Relaxed structures from a DFT study of atomic Si adsorbed on Ni-terminated δ-Ni2Si(100) (axes b < a < c)

They can include metastable forms and reference structures, such as a clean host or a free molecule. Learned potentials proposed many of the starting structures, and made any amorphous part.

A slab (Ni48Si25), relaxed in rev-vdW-DF2 with the first 32 atoms held:
73
Lattice="10.2355 0 0 -0.551 10.2207 0 0 0 20" pbc="T T F"
Ni 0.311 1.679 6
Ni 7.85 4.234 6
Ni 5.154 6.789 6
Ni 2.457 9.344 6
Ni 4.737 0.949 6.646
Ni 2.041 3.504 6.646
Ni 9.58 6.059 6.646
Ni 6.883 8.614 6.646
Si 9.008 0.055 6.872
Si 6.311 2.61 6.872
Si 3.615 5.165 6.872
Si 0.918 7.72 6.872
Si 2.542 1.332 7.232
Si -0.155 3.887 7.232
Si 7.384 6.443 7.232
Si 4.687 8.998 7.232
Ni 8.507 2.226 7.459
Ni 5.81 4.782 7.459
Ni 3.114 7.337 7.459
Ni 0.417 9.892 7.459
Ni 6.777 0.401 8.104
Ni 4.081 2.956 8.104
Ni 1.384 5.511 8.104
Ni 8.923 8.067 8.104
Ni 0.762 2.154 8.508
Ni 8.3 4.709 8.508
Ni 5.604 7.264 8.508
Ni 2.907 9.819 8.508
Ni 9.268 0.329 9.154
Ni 6.571 2.884 9.154
Ni 3.874 5.439 9.154
Ni 1.178 7.994 9.154
Si 9.816 6.308 9.288
Si 5 1.226 9.375
Si 2.307 3.762 9.364
Si 7.126 8.894 9.364
Si 3.367 7.598 9.736
Si 0.665 10.159 9.736
Si 8.752 2.454 9.808
Si 6.024 5.039 9.808
Ni 0.088 4.122 9.938
Ni 7.605 6.697 9.938
Ni 2.783 1.588 9.965
Ni 4.93 9.252 9.965
Ni 7.188 0.852 10.543
Ni 4.509 3.391 10.543
Ni 1.928 5.897 10.555
Ni 9.278 8.63 10.555
Ni 7.854 4.238 11.048
Ni 2.512 9.402 11.006
Ni 0.386 1.582 11.127
Ni 5.053 6.858 11.127
Ni 9.519 5.995 11.513
Si 0.888 7.688 11.512
Ni 4.732 0.943 11.615
Ni 1.998 3.513 11.621
Ni 6.894 8.573 11.621
Ni 8.502 2.168 12.22
Ni 5.752 4.774 12.22
Si 2.531 1.317 12.307
Si 6.262 2.558 12.305
Si -0.178 3.864 12.275
Si 3.5 5.18 12.316
Si 7.362 6.418 12.275
Si 4.673 8.986 12.307
Si 8.478 10.161 12.316
Ni 2.948 7.434 12.515
Ni 0.523 9.732 12.515
Ni 6.785 0.36 12.899
Ni 4.04 2.962 12.899
Ni 1.245 5.636 12.935
Ni 9.055 7.935 12.935
Si 0.954 7.758 13.896

A slab (Ni48Si25), relaxed in rev-vdW-DF2 with the first 32 atoms held:
73
Lattice="10.2355 0 0 -0.551 10.2207 0 0 0 20" pbc="T T F"
Ni 0.311 1.679 6
Ni 7.85 4.234 6
Ni 5.154 6.789 6
Ni 2.457 9.344 6
Ni 4.737 0.949 6.646
Ni 2.041 3.504 6.646
Ni 9.58 6.059 6.646
Ni 6.883 8.614 6.646
Si 9.008 0.055 6.872
Si 6.311 2.61 6.872
Si 3.615 5.165 6.872
Si 0.918 7.72 6.872
Si 2.542 1.332 7.232
Si -0.155 3.887 7.232
Si 7.384 6.443 7.232
Si 4.687 8.998 7.232
Ni 8.507 2.226 7.459
Ni 5.81 4.782 7.459
Ni 3.114 7.337 7.459
Ni 0.417 9.892 7.459
Ni 6.777 0.401 8.104
Ni 4.081 2.956 8.104
Ni 1.384 5.511 8.104
Ni 8.923 8.067 8.104
Ni 0.762 2.154 8.508
Ni 8.3 4.709 8.508
Ni 5.604 7.264 8.508
Ni 2.907 9.819 8.508
Ni 9.268 0.329 9.154
Ni 6.571 2.884 9.154
Ni 3.874 5.439 9.154
Ni 1.178 7.994 9.154
Si 2.302 3.779 9.349
Si 7.143 8.889 9.35
Si 4.998 1.225 9.384
Si 9.843 6.337 9.36
Si 8.74 2.467 9.792
Si 6.038 5.027 9.792
Si 3.347 7.569 9.782
Si 0.637 10.138 9.781
Ni 2.776 1.586 9.946
Ni 0.084 4.137 9.929
Ni 7.62 6.694 9.93
Ni 4.927 9.245 9.946
Ni 7.188 0.852 10.537
Ni 4.508 3.391 10.538
Ni 1.828 5.965 10.557
Ni 9.354 8.535 10.558
Ni 2.485 9.374 10.932
Ni 7.881 4.266 11.038
Ni 0.353 1.686 11.057
Ni 5.16 6.831 11.055
Ni 4.691 0.901 11.627
Ni 2.018 3.5 11.583
Ni 9.533 6.009 11.586
Ni 6.88 8.592 11.583
Ni 8.477 2.196 12.219
Ni 5.782 4.751 12.218
Si 2.502 1.361 12.293
Si 6.242 2.537 12.275
Si -0.168 3.853 12.263
Si 3.547 5.12 12.283
Si 7.352 6.428 12.264
Ni 3.068 7.342 12.304
Si 0.8 7.597 12.263
Si 4.718 8.961 12.292
Ni 0.425 9.847 12.308
Si 8.415 10.204 12.282
Ni 6.768 0.373 12.898
Ni 4.053 2.947 12.898
Ni 1.336 5.462 12.922
Ni 8.877 8.017 12.922
Si 2.416 9.302 13.44

A slab (Ni48Si25), relaxed in rev-vdW-DF2 with the first 32 atoms held:
73
Lattice="10.2355 0 0 -0.551 10.2207 0 0 0 20" pbc="T T F"
Ni 0.311 1.679 6
Ni 7.85 4.234 6
Ni 5.154 6.789 6
Ni 2.457 9.344 6
Ni 4.737 0.949 6.646
Ni 2.041 3.504 6.646
Ni 9.58 6.059 6.646
Ni 6.883 8.614 6.646
Si 9.008 0.055 6.872
Si 6.311 2.61 6.872
Si 3.615 5.165 6.872
Si 0.918 7.72 6.872
Si 2.542 1.332 7.232
Si -0.155 3.887 7.232
Si 7.384 6.443 7.232
Si 4.687 8.998 7.232
Ni 8.507 2.226 7.459
Ni 5.81 4.782 7.459
Ni 3.114 7.337 7.459
Ni 0.417 9.892 7.459
Ni 6.777 0.401 8.104
Ni 4.081 2.956 8.104
Ni 1.384 5.511 8.104
Ni 8.923 8.067 8.104
Ni 0.762 2.154 8.508
Ni 8.3 4.709 8.508
Ni 5.604 7.264 8.508
Ni 2.907 9.819 8.508
Ni 9.268 0.329 9.154
Ni 6.571 2.884 9.154
Ni 3.874 5.439 9.154
Ni 1.178 7.994 9.154
Si 4.997 1.222 9.341
Si 2.303 3.771 9.335
Si 9.835 6.328 9.305
Si 7.136 8.89 9.335
Si 8.732 2.468 9.788
Si 6.039 5.021 9.788
Si 3.345 7.575 9.786
Si 0.642 10.137 9.786
Ni 2.778 1.576 9.927
Ni 0.082 4.134 9.919
Ni 7.618 6.693 9.918
Ni 4.918 9.247 9.927
Ni 7.192 0.854 10.539
Ni 4.512 3.393 10.539
Ni 1.82 5.939 10.556
Ni 9.327 8.524 10.555
Ni 0.344 1.716 11.046
Ni 5.186 6.828 11.046
Ni 7.899 4.289 11.05
Ni 2.479 9.371 11.05
Ni 9.572 6.052 11.533
Ni 4.711 0.922 11.569
Ni 2.026 3.481 11.563
Ni 6.861 8.601 11.563
Si 0.912 7.716 12.007
Ni 8.474 2.213 12.225
Si -0.162 3.867 12.245
Ni 5.795 4.751 12.225
Si 7.362 6.436 12.244
Si 2.523 1.31 12.254
Si 6.237 2.534 12.268
Si 3.561 5.077 12.263
Ni 3.11 7.292 12.266
Si 4.664 8.98 12.254
Ni 0.37 9.889 12.266
Si 8.37 10.219 12.265
Ni 6.727 0.364 12.9
Ni 4.044 2.906 12.9
Ni 1.342 5.456 12.937
Ni 8.87 8.021 12.935
Si -0.046 6.704 14.091
